Relaxed point defects in GdInO3 (P63cm)

Each is one defect in a periodic cell, named by the atoms that it adds and removes. Nearby atoms may have rearranged, and its site needn't be the most stable one. Unless it was free, the lattice is the bulk crystal's, which may come from another functional.

One interstitial O atom (Gd18In18O55, net moment 42 μB), relaxed in r2SCAN with the lattice free:
91
Lattice="-9.5287 -5.5123 -0.0214 9.5287 -5.5123 0.0214 0.0277 0 12.3735" pbc="T T T"
Gd 3.152 -9.171 0.393
Gd -0.03 -7.351 0.409
Gd -0.03 -3.678 0.409
Gd 3.152 -1.858 0.393
Gd 6.328 -7.354 0.455
Gd 6.328 -3.675 0.455
O -7.602 -5.514 1.108
O -0.984 -9.344 1.221
O -4.186 -7.204 1.223
O 2.163 -7.188 1.205
O -1.256 -5.514 1.219
O 5.093 -5.514 1.237
O -4.186 -3.825 1.223
O 2.163 -3.841 1.205
O -0.984 -1.685 1.221
O 3.104 -9.166 2.943
O 3.104 -1.863 2.943
O 6.332 -7.358 3.005
O -0.034 -7.349 3.011
O -0.034 -3.68 3.011
O 6.332 -3.671 3.005
In -7.43 -5.514 3.169
In -1.078 -9.193 3.32
In -4.3 -7.347 3.327
In 2.082 -7.335 3.308
In -1.101 -5.514 3.317
In 5.29 -5.514 3.337
In -4.3 -3.682 3.327
In 2.082 -3.694 3.308
In -1.078 -1.836 3.32
O -9.507 -5.514 3.658
O -3.223 -5.514 3.684
O 3.162 -5.514 3.684
O -5.937 -5.514 4.969
O -1.14 -9.059 5.405
O -4.241 -7.601 5.395
O 2.051 -7.516 5.394
O -7.365 -5.514 5.393
O -0.894 -5.514 5.395
O 5.476 -5.514 5.42
O 2.051 -3.513 5.394
O -4.241 -3.428 5.395
O -1.14 -1.97 5.405
Gd -3.194 -5.514 6.142
Gd 3.183 -5.514 6.15
Gd 9.468 -5.514 6.226
Gd -6.292 -7.37 6.579
Gd 0.007 -7.352 6.596
Gd 6.364 -7.35 6.635
Gd -6.292 -3.659 6.579
Gd 0.007 -3.677 6.596
Gd 6.364 -3.679 6.635
O 0.995 -9.335 7.396
O -2.196 -7.197 7.404
O 4.144 -7.207 7.419
O 1.232 -5.514 7.392
O 7.601 -5.514 7.444
O -2.196 -3.832 7.404
O 4.144 -3.822 7.419
O 0.995 -1.694 7.396
O -5.102 -5.514 7.45
O 3.19 -9.183 9.206
O 0.006 -7.351 9.173
O 6.359 -7.349 9.203
O 0.006 -3.678 9.173
O 6.359 -3.68 9.203
O 3.19 -1.846 9.206
In 1.069 -9.185 9.491
In -2.111 -7.35 9.504
In 4.24 -7.351 9.519
In -5.283 -5.514 9.517
In 1.06 -5.514 9.496
In 7.406 -5.514 9.545
In -2.111 -3.679 9.504
In 4.24 -3.678 9.519
In 1.069 -1.844 9.491
O -3.155 -5.514 9.881
O 3.18 -5.514 9.869
O 9.532 -5.514 9.871
O 1.14 -9.026 11.57
O -2.032 -7.511 11.587
O 4.337 -7.497 11.598
O -5.451 -5.514 11.582
O 0.875 -5.514 11.574
O 7.234 -5.514 11.617
O -2.032 -3.517 11.587
O 4.337 -3.532 11.598
O 1.14 -2.003 11.57
Gd -3.175 -5.514 12.347
Gd 3.178 -5.514 12.343
Gd 9.524 -5.514 12.333

One interstitial Na atom (Gd18In18NaO54, net moment 42.1 μB), relaxed in r2SCAN with the lattice free:
91
Lattice="-9.5433 -5.5098 0 9.5621 -5.5424 -0.0137 -0.0089 0.0154 12.39" pbc="T T T"
Gd 0.06 -0.102 0.054
Gd 3.196 -9.207 0.38
Gd 6.376 -7.37 0.38
Gd 0.008 -3.697 0.412
Gd 3.199 -1.855 0.412
Gd 0.037 -7.299 0.493
Gd 6.304 -3.68 0.493
O -0.97 -9.337 1.141
O -4.154 -7.201 1.217
O 2.225 -7.223 1.201
O -7.566 -5.519 1.213
O -1.229 -5.512 1.217
O 5.144 -5.538 1.201
O -4.167 -3.8 1.189
O 2.218 -3.841 1.203
O -0.979 -1.717 1.213
O 0.013 -7.36 2.986
O -6.366 -3.671 2.994
O 0.011 -3.681 2.991
O 6.368 -3.691 2.986
O -3.18 -1.831 2.994
O 3.183 -1.849 2.991
In -1.044 -9.211 3.283
In -4.241 -7.353 3.325
In 2.146 -7.373 3.314
In -7.406 -5.517 3.325
In -1.053 -5.513 3.325
In 5.313 -5.544 3.314
In -4.243 -3.67 3.294
In 2.13 -3.689 3.319
In -1.061 -1.854 3.325
O 0.001 0.001 3.64
O -3.182 -5.507 3.665
O 3.193 -5.528 3.674
O -1.127 -9.066 5.377
O -4.325 -7.516 5.4
O 2.049 -7.518 5.394
O -7.245 -5.527 5.405
O -0.87 -5.522 5.4
O 5.488 -5.533 5.394
O -4.329 -3.519 5.384
O 2.045 -3.541 5.415
O -1.133 -1.998 5.405
Gd -3.182 -5.506 6.126
Gd 0.005 -0.008 6.136
Gd 3.192 -5.528 6.157
Gd 0.014 -7.375 6.576
Gd -6.346 -3.674 6.574
Gd 0.011 -3.689 6.613
Gd 6.381 -3.699 6.576
Gd -3.187 -1.85 6.574
Gd 3.191 -1.854 6.613
O -2.207 -7.196 7.346
O 1.012 -9.359 7.359
O 4.171 -7.223 7.378
O 1.226 -5.555 7.412
O 7.6 -5.555 7.359
O -5.128 -5.522 7.391
O -2.196 -3.83 7.391
O 4.199 -3.839 7.412
O 0.974 -1.686 7.411
O -3.087 -9.188 9.231
O -0.041 -7.43 9.231
O -6.307 -3.665 9.166
O 0.02 -3.69 9.2
O -3.215 -1.879 9.166
O 3.187 -1.862 9.2
In 1.185 -9.227 9.437
In -2.196 -7.214 9.421
In 7.399 -5.639 9.437
In 4.241 -7.344 9.486
In 1.047 -5.559 9.514
In -5.323 -5.522 9.501
In -2.098 -3.66 9.501
In 4.292 -3.685 9.514
In 1.06 -1.834 9.514
O 0 -11.018 9.871
O 3.182 -5.51 9.866
O -3.222 -5.438 9.866
Na -1.073 -9.16 10.878
O 1.118 -9.041 11.557
O 4.333 -7.503 11.577
O -2.074 -7.425 11.572
O -5.496 -5.5 11.595
O 0.885 -5.52 11.608
O 7.272 -5.488 11.557
O -2.03 -3.5 11.595
O 4.339 -3.526 11.608
O 1.147 -1.984 11.609
Gd -3.195 -5.484 12.345
Gd 3.183 -5.512 12.333

One interstitial Ni atom (Gd18In18NiO54, net moment 42 μB), relaxed in r2SCAN with the lattice free:
91
Lattice="-9.5345 -5.5048 0 9.5463 -5.5251 0.0121 0.0079 -0.0137 12.4186" pbc="T T T"
Gd -3.154 -5.556 0.03
Gd 0.022 -7.389 0.43
Gd -6.357 -3.682 0.438
Gd 0.023 -3.693 0.44
Gd 6.38 -3.718 0.43
Gd 3.178 -1.871 0.44
Gd -3.176 -1.845 0.438
O -4.151 -7.252 1.224
O 2.228 -7.219 1.242
O -7.584 -5.531 1.246
O -1.187 -5.54 1.224
O 5.13 -5.544 1.242
O 2.22 -3.855 1.244
O -4.149 -3.833 1.237
O -0.961 -1.707 1.246
O -0.953 -9.369 1.262
O 0.022 -7.379 3.024
O -6.363 -3.681 3.028
O 0.012 -3.688 3.024
O 6.371 -3.713 3.024
O 3.179 -1.859 3.024
O -3.173 -1.84 3.028
In -4.242 -7.404 3.31
In 2.137 -7.365 3.341
In -7.414 -5.522 3.341
In -1.01 -5.538 3.31
In 5.302 -5.537 3.341
In -4.23 -3.693 3.319
In 2.126 -3.692 3.348
In -1.054 -1.85 3.341
In -1.044 -9.21 3.353
O -3.145 -5.571 3.606
O 3.183 -5.523 3.721
O 0.003 -0.014 3.718
O -1.139 -9.047 5.435
O -4.319 -7.53 5.405
O 2.033 -7.501 5.428
O -7.239 -5.529 5.426
O -0.862 -5.534 5.405
O 5.472 -5.516 5.428
O -4.287 -3.594 5.387
O 2.028 -3.522 5.439
O -1.135 -2.004 5.426
Gd -3.086 -5.675 5.989
Gd 3.178 -5.513 6.195
Gd 0.002 -0.012 6.184
Gd 3.166 -9.18 6.61
Gd 6.359 -7.337 6.61
Gd 0.023 -7.378 6.659
Gd 0.007 -3.675 6.65
Gd 6.37 -3.713 6.659
Gd 3.171 -1.848 6.65
O 0.98 -9.349 7.441
O -2.189 -7.227 7.429
O 4.145 -7.188 7.429
O 1.222 -5.515 7.449
O 7.598 -5.528 7.441
O 4.157 -3.82 7.449
O -5.194 -5.512 7.464
O -2.173 -3.767 7.464
O 0.983 -1.712 7.454
Ni -3.901 -4.262 7.905
O 0.016 -7.376 9.228
O 6.372 -3.706 9.228
O 3.141 -9.223 9.272
O -6.338 -7.355 9.261
O 6.409 -7.337 9.272
O -0.004 -3.698 9.261
In 4.283 -7.427 9.539
In 1.058 -9.213 9.566
In -2.092 -7.396 9.569
In 1.08 -5.537 9.556
In 7.441 -5.527 9.566
In 4.247 -3.709 9.556
In 1.07 -1.863 9.561
In -5.299 -5.523 9.659
In -2.11 -3.682 9.659
O 3.208 -5.566 9.901
O 0.009 -0.026 9.91
O -3.113 -5.627 10.055
O 4.353 -7.549 11.642
O 0.912 -5.548 11.637
O 4.34 -3.568 11.637
O 1.16 -2.02 11.644
O 1.162 -9.081 11.662
O -1.979 -7.592 11.67
O 7.275 -5.552 11.662
O -5.465 -5.542 11.711
O -2.011 -3.547 11.711
Gd 3.205 -5.56 12.381
Gd 0.013 -0.032 12.404

One interstitial F atom (FGd18In18O54, net moment 41.7 μB), relaxed in r2SCAN with the lattice free:
91
Lattice="9.5706 5.5131 0.0004 0 11.0263 0 0.0006 0 12.3163" pbc="T T T"
Gd 0 3.675 0.44
Gd 6.378 3.679 0.424
Gd 6.378 7.35 0.424
Gd 0 7.354 0.44
Gd 3.192 9.196 0.39
Gd 3.192 12.859 0.39
O 2.224 3.819 1.228
O 5.139 5.514 1.225
O 2.224 7.21 1.228
O 8.59 7.184 1.216
O 5.403 9.319 1.229
O 1.961 11.027 1.187
O 5.403 12.736 1.229
O 8.59 14.871 1.216
O 8.34 11.027 1.253
O 0.004 3.673 3.004
O 0.004 7.356 3.004
O 6.385 7.353 3.008
O 3.194 9.198 2.985
O 3.194 12.857 2.985
O 6.385 14.702 3.008
In 2.13 3.666 3.316
In 5.314 5.514 3.304
In 8.512 7.345 3.308
In 2.13 7.363 3.316
In 5.316 9.193 3.316
In 2.13 11.027 3.302
In 8.516 11.027 3.34
In 5.316 12.862 3.316
In 8.512 14.71 3.308
O 3.186 5.514 3.67
O 0.013 11.027 3.674
O 6.388 11.027 3.683
O 2.033 3.515 5.39
O 5.494 5.514 5.364
O 2.033 7.513 5.39
O 8.434 7.504 5.386
O 5.226 9.049 5.389
O 2.305 11.027 5.388
O 8.684 11.027 5.41
O 5.226 13.005 5.389
O 8.434 14.55 5.386
Gd 0.004 0.001 6.148
Gd 3.189 5.514 6.128
Gd 6.376 11.027 6.161
Gd 3.197 1.842 6.602
Gd 0.006 3.668 6.603
Gd 6.381 3.678 6.559
Gd 0.006 7.361 6.603
Gd 6.381 7.351 6.559
Gd 3.197 9.186 6.602
O 4.192 3.861 7.34
O 7.574 5.514 7.342
O 4.192 7.168 7.34
O 0.984 1.676 7.394
O 1.239 5.514 7.38
O 7.362 9.328 7.372
O 0.984 9.353 7.394
O 4.417 11.027 7.397
O 7.362 12.727 7.372
O 3.241 1.924 9.085
O 0.002 3.664 9.147
O 0.002 7.364 9.147
O 6.365 7.369 9.144
O 3.241 9.104 9.085
O 6.365 14.685 9.144
In 1.084 1.781 9.493
In 4.256 3.703 9.454
In 1.043 5.514 9.479
In 7.35 5.514 9.456
In 4.256 7.325 9.454
In 1.084 9.247 9.493
In 7.449 9.194 9.473
In 4.196 11.027 9.507
In 7.449 12.861 9.473
O 3.173 5.514 9.83
O 9.374 5.514 9.798
O 6.381 11.027 9.814
F 2.131 11.027 10.344
O 4.342 3.535 11.546
O 4.342 7.494 11.546
O 1.101 2.079 11.565
O 0.882 5.514 11.56
O 7.211 5.514 11.56
O 1.101 8.949 11.565
O 7.532 9.041 11.556
O 4.253 11.027 11.621
O 7.532 13.014 11.556
Gd 0.012 11.027 12.235
Gd 3.184 5.514 12.296
Gd 6.412 11.027 12.307

One interstitial B atom (BGd18In18O54, net moment 42 μB), relaxed in r2SCAN with the lattice free:
91
Lattice="9.545 5.4844 -0.0037 -0.0229 11.0083 -0.0036 -0.0024 -0.0042 12.4809" pbc="T T T"
Gd 9.501 16.424 0.019
Gd 0.017 3.561 0.41
Gd 6.372 3.702 0.396
Gd 0.049 7.353 0.396
Gd 3.08 12.787 0.407
Gd 6.324 7.314 0.461
Gd 3.2 9.118 0.461
O 5.38 9.286 1.055
O 2.19 3.76 1.209
O 5.106 5.5 1.198
O 8.553 7.129 1.238
O 2.238 7.155 1.198
O 1.925 10.956 1.238
O 8.508 14.704 1.26
O 7.902 11.217 1.375
O 5.791 12.435 1.375
B 6.95 12.005 1.986
O -0.006 3.661 2.934
O 3.178 12.818 2.93
O 6.237 3.77 2.995
O 0.175 7.27 2.995
O 6.32 7.381 3.009
O 3.26 9.148 3.009
In 2.116 3.633 3.336
O 7.163 12.374 3.293
In 5.276 5.588 3.362
In 2.23 7.347 3.362
In 8.439 7.27 3.356
In 5.466 9.435 3.382
In 2.105 10.928 3.356
In 8.388 14.496 3.376
In 8.746 10.958 3.575
In 5.145 13.036 3.575
O 3.172 5.462 3.715
O 9.485 16.395 3.683
O 2.01 3.449 5.433
O 8.395 7.422 5.444
O 2.258 10.965 5.444
O 5.448 5.437 5.478
O 2.012 7.421 5.478
O 8.345 14.421 5.464
O 5.187 8.952 5.604
O 8.609 10.918 5.596
O 5.179 12.898 5.596
Gd 3.159 5.439 6.23
Gd 9.5 16.422 6.169
Gd 6.309 10.896 6.349
Gd -0.004 3.583 6.726
Gd -0.01 7.297 6.74
Gd 6.323 7.266 6.663
Gd 3.159 9.093 6.663
Gd 3.11 12.78 6.722
Gd 6.33 14.633 6.736
O 0.946 1.606 7.493
O 4.123 3.752 7.513
O 1.216 5.43 7.513
O 7.603 5.43 7.491
O 4.116 7.097 7.514
O 7.354 9.215 7.495
O 0.929 9.283 7.491
O 4.332 10.96 7.495
O 7.319 12.644 7.516
O 0.002 3.591 9.318
O 6.337 7.249 9.299
O -0.005 7.279 9.305
O 3.138 9.096 9.299
O 3.114 12.789 9.314
O 6.312 14.627 9.302
In 1.032 1.756 9.611
In 4.222 3.596 9.634
In 1.031 5.438 9.634
In 7.42 5.439 9.605
In 4.207 7.254 9.604
In 7.428 9.049 9.576
In 1.028 9.13 9.605
In 4.151 10.941 9.576
In 7.404 12.791 9.598
O 6.307 10.892 9.826
O 3.139 5.404 10.036
O 9.511 16.441 10.018
O 7.253 5.429 11.719
O 4.309 7.43 11.676
O 1.104 8.979 11.719
O 7.558 8.98 11.679
O 4.026 11.019 11.679
O 7.474 12.914 11.663
O 1.136 1.935 11.753
O 4.355 3.378 11.76
O 0.776 5.445 11.76
Gd 6.267 10.823 12.155
Gd 3.174 5.465 12.472

One interstitial Zn atom (Gd18In18O54Zn, net moment 42 μB), relaxed in r2SCAN with the lattice free:
91
Lattice="-0.0279 -11.0467 -0.0356 9.5593 -5.4992 -0.0241 -0.0082 0.0399 12.4304" pbc="T T T"
Gd 3.211 -5.471 -0.02
Gd 6.348 -14.67 0.415
Gd 3.186 -12.858 0.383
Gd 6.361 -7.336 0.433
Gd 0.022 -3.662 0.414
Gd 3.208 -9.186 0.451
Gd -0.013 -7.319 0.491
O 8.563 -14.825 1.183
O 5.405 -12.673 1.207
O 1.956 -11.026 1.178
O 8.311 -10.993 1.216
O 5.412 -9.325 1.222
O 2.225 -7.178 1.237
O 8.579 -7.18 1.182
O 5.138 -5.488 1.244
O 2.229 -3.797 1.236
O 6.349 -14.692 2.97
O 3.192 -12.886 2.954
O 3.2 -9.18 2.996
O -0.002 -7.347 3.017
O 6.373 -7.327 2.993
O 0.015 -3.676 3.008
In 2.152 -11.041 3.25
In 8.475 -14.691 3.265
In 5.303 -12.845 3.301
In 8.489 -10.998 3.312
In 5.32 -9.165 3.325
In 8.495 -7.355 3.268
In 2.138 -7.331 3.33
In 5.328 -5.483 3.345
In 2.142 -3.658 3.333
O 0.027 -0.01 3.601
O 6.363 -11.004 3.687
O 3.212 -5.492 3.717
O 8.375 -14.582 5.34
O 2.329 -11.079 5.312
O 5.209 -13.009 5.377
O 8.662 -11.017 5.389
O 5.25 -8.971 5.411
O 2.041 -7.473 5.403
O 8.397 -7.495 5.361
O 5.538 -5.482 5.436
O 2.027 -3.502 5.417
Gd 0.079 -0.075 5.95
Gd 6.357 -11.003 6.152
Gd 3.181 -5.489 6.182
Gd 9.524 -12.893 6.542
Gd 6.34 -14.668 6.588
Gd 3.172 -12.855 6.595
Gd 3.197 -9.176 6.609
Gd 6.389 -7.328 6.612
Gd 0.01 -3.692 6.635
O 1.03 -9.459 7.16
O 7.266 -12.671 7.367
O 4.404 -11.021 7.389
O 7.372 -9.302 7.421
O 4.184 -7.157 7.399
O 1.182 -5.551 7.407
O 4.158 -3.77 7.419
O 0.967 -1.666 7.419
O 7.788 -5.394 7.529
Zn 9.352 -15.489 8.449
O 9.16 -13.635 8.918
O 3.24 -9.16 9.139
O 3.141 -12.796 9.185
O 6.347 -7.362 9.171
O 0.054 -3.701 9.226
O 6.321 -3.669 9.216
In 7.329 -12.879 9.51
In 4.218 -10.975 9.518
In 7.47 -9.191 9.52
In 4.246 -7.27 9.516
In 1.053 -1.836 9.549
In 1.215 -5.473 9.561
In 4.256 -3.53 9.559
In 7.234 -5.545 9.659
O 6.354 -11.003 9.867
In 1.483 -8.167 9.924
O 3.34 -5.342 9.943
O 9.389 -5.654 9.952
O 7.523 -12.943 11.61
O 4.076 -10.96 11.616
O 7.516 -8.973 11.592
O 4.324 -7.453 11.625
O 1.178 -1.944 11.646
O 1.126 -9.029 11.749
O 0.893 -5.425 11.702
O 7.195 -5.439 11.707
O 4.371 -3.399 11.672
Gd -0.023 -10.987 12.349
Gd 6.365 -10.968 12.358

One interstitial Cl atom (ClGd18In18O54, net moment 41 μB), relaxed in r2SCAN with the lattice free:
91
Lattice="9.5479 5.4859 -0.0287 -0.0365 11.0347 -0.0152 -0.0272 -0.0167 12.4157" pbc="T T T"
Gd 6.38 11 -0.029
Gd 9.519 9.144 0.332
Gd 0.004 7.338 0.415
Gd 6.386 7.303 0.404
Gd 3.182 9.158 0.44
Gd 3.193 12.84 0.368
Gd 6.367 14.67 0.374
O 2.21 3.831 1.05
O 5.177 5.461 1.188
O 8.582 7.118 1.177
O 2.213 7.157 1.224
O 5.404 9.287 1.209
O 1.946 11.003 1.216
O 8.32 11.029 1.179
O 5.428 12.702 1.168
O 8.57 14.8 1.2
O 3.255 1.895 2.813
O 9.492 9.155 2.768
O 0.017 7.328 3.043
O 6.406 7.323 2.979
O 3.185 9.179 2.982
O 6.38 14.659 3.023
In 2.122 3.869 3.073
In 5.404 5.481 3.304
In 2.143 7.338 3.33
In 8.533 7.314 3.291
In 5.309 9.143 3.308
In 8.505 10.969 3.311
In 2.16 11.059 3.317
In 5.284 12.838 3.288
In 8.507 14.656 3.303
O 3.326 5.534 3.608
O 6.35 10.997 3.639
O 0.014 11.012 3.699
Cl 1.625 2.375 4.962
O 1.285 4.684 4.974
O 5.474 5.461 5.419
O 2.034 7.472 5.417
O 8.317 7.467 5.388
O 5.202 8.973 5.395
O 2.37 10.86 5.419
O 8.493 11.048 5.424
O 5.134 12.931 5.408
O 8.374 14.523 5.399
Gd 6.325 10.974 6.119
Gd 3.185 5.535 6.16
Gd -0.016 11.015 6.175
Gd 6.365 7.296 6.602
Gd 3.164 9.099 6.633
Gd 9.451 9.205 6.644
Gd 9.502 12.823 6.596
Gd 6.323 14.661 6.569
Gd 3.273 12.639 6.838
O 4.046 3.725 7.369
O 7.613 5.456 7.403
O 4.148 7.136 7.423
O 0.951 9.318 7.426
O 7.317 9.304 7.42
O 7.282 12.688 7.401
O 1.005 1.659 7.501
O 1.21 5.5 7.472
O 4.444 10.892 7.504
O 6.321 3.634 9.141
O -0.033 3.645 9.245
O 6.354 7.293 9.185
O 3.145 9.109 9.223
O 9.491 12.822 9.163
O 3.183 12.765 9.269
In 4.222 3.629 9.509
In 1.024 5.503 9.543
In 7.421 5.451 9.506
In 4.239 7.297 9.529
In 1.02 9.149 9.536
In 7.397 9.135 9.525
In 7.371 12.828 9.497
In 1.045 1.796 9.567
In 4.23 10.911 9.603
O 3.173 5.464 9.873
O -0.046 10.976 9.897
O 6.348 10.97 9.908
O 1.134 1.931 11.626
O 4.345 3.484 11.588
O 7.245 5.447 11.583
O 0.861 5.513 11.602
O 4.321 7.47 11.607
O 1.133 8.998 11.621
O 7.478 8.973 11.602
O 7.492 12.988 11.568
O 4.045 10.956 11.657
Gd 3.197 5.495 12.323
Gd -0.035 10.983 12.378

One interstitial C atom (CGd18In18O54, net moment 42 μB), relaxed in r2SCAN with the lattice free:
91
Lattice="-0.0167 -11.0035 -0.0344 9.5423 -5.4873 -0.0336 -0.0212 0.0385 12.4113" pbc="T T T"
Gd 6.361 -11.007 -0.033
Gd 3.194 -5.525 -0.01
Gd 3.187 -9.188 0.407
Gd 6.372 -7.351 0.406
Gd 0.022 -7.336 0.395
Gd 6.351 -3.685 0.394
Gd 0.002 -3.691 0.463
Gd 3.202 -1.845 0.464
O 8.582 -14.851 1.03
O 5.391 -12.695 1.209
O 1.951 -11.014 1.21
O 8.308 -11.011 1.209
O 5.388 -9.323 1.223
O 2.237 -7.216 1.211
O 8.572 -7.194 1.21
O 5.137 -5.543 1.209
O 2.215 -3.831 1.248
O 0.03 -7.377 2.893
O 6.383 -3.716 2.888
In 8.573 -14.834 3.045
O 3.184 -9.184 3.03
O 6.371 -7.345 3.03
O 0.003 -3.726 3.025
O 3.232 -1.863 3.022
In 5.354 -12.889 3.328
In 8.494 -11.073 3.327
In 2.168 -11.046 3.324
In 5.307 -9.181 3.325
In 2.114 -7.351 3.326
In 8.491 -7.395 3.324
In 5.316 -5.504 3.324
In 2.125 -3.672 3.349
O 6.366 -11.015 3.69
O 3.19 -5.516 3.692
O 0.092 -0.151 3.697
O 7.646 -13.312 5.015
C 8.316 -14.378 5.148
O 5.076 -12.983 5.413
O 2.275 -10.974 5.427
O 8.713 -10.902 5.415
O 5.209 -9.01 5.412
O 8.377 -7.454 5.426
O 1.983 -7.441 5.428
O 5.463 -5.431 5.425
O 2.02 -3.493 5.433
Gd 6.366 -11.019 6.148
Gd 3.168 -5.478 6.155
Gd 0.006 -0.002 6.205
Gd 3.137 -12.798 6.618
Gd 3.17 -9.148 6.609
Gd 9.524 -9.115 6.616
Gd 6.348 -7.314 6.608
Gd 6.238 -3.622 6.749
Gd 0.026 -7.212 6.756
O 4.41 -10.984 7.419
O 0.939 -9.274 7.417
O 7.318 -9.307 7.416
O 4.14 -7.158 7.414
O 7.569 -5.44 7.414
O 7.32 -12.66 7.49
O 1.253 -5.457 7.48
O 4.113 -3.805 7.479
O 0.944 -1.635 7.456
O 3.165 -9.143 9.178
O 6.347 -7.307 9.176
O -0.017 -3.637 9.228
O 3.162 -1.801 9.229
O -0.001 -7.288 9.253
O 6.32 -3.637 9.255
In 4.224 -10.974 9.522
In 1.052 -9.146 9.521
In 7.401 -9.141 9.52
In 4.229 -7.311 9.52
In 7.405 -5.477 9.519
In 7.399 -12.801 9.555
In 1.056 -5.451 9.58
In 4.202 -3.634 9.581
In 1.05 -1.815 9.559
O 6.334 -10.96 9.904
O 3.17 -5.478 9.927
O -0.01 0.022 9.903
O 7.483 -12.945 11.61
O 4.04 -10.983 11.605
O 1.152 -9.003 11.594
O 7.503 -8.985 11.604
O 4.323 -7.476 11.598
O 0.872 -5.465 11.65
O 7.231 -5.495 11.593
O 1.15 -1.984 11.637
O 4.305 -3.483 11.651
Gd 0.014 -0.017 12.35
